Relaxed surfaces of ZrO2 (P-62m)

Miller indices refer to the conventional cell with roughly a = 5.6 Å, c = 3.3 Å. A slab's termination, or an adsorbate's site, needn't be the most stable one. Unless it was free, the lattice is the bulk crystal's, which may come from another functional.

A (10-10) slab (18 O and 9 Zr atoms), relaxed in r2SCAN:
27
Lattice="3.295 0 0 0 5.6134 0 0 0 28.6524" pbc="T T F"
O 1.647 0.423 6.845
Zr 0 5.612 7.813
O 0 3.628 8.115
O 0 1.481 9.288
Zr 1.647 2.989 9.463
O 1.647 5.17 9.608
O 0 3.628 10.741
Zr 0 0.131 11.04
O 1.647 1.744 11.345
O 1.647 4.537 12.395
Zr 0 2.936 12.713
O 0 0.847 13.033
Zr 1.647 0.106 14.326
O 1.647 2.371 14.326
O 0 4.27 14.326
O 0 0.847 15.62
Zr 0 2.936 15.939
O 1.647 4.537 16.258
O 1.647 1.744 17.308
Zr 0 0.131 17.613
O 0 3.628 17.911
O 1.647 5.17 19.044
Zr 1.647 2.989 19.189
O 0 1.481 19.365
O 0 3.628 20.537
Zr 0 5.612 20.839
O 1.647 0.423 21.808
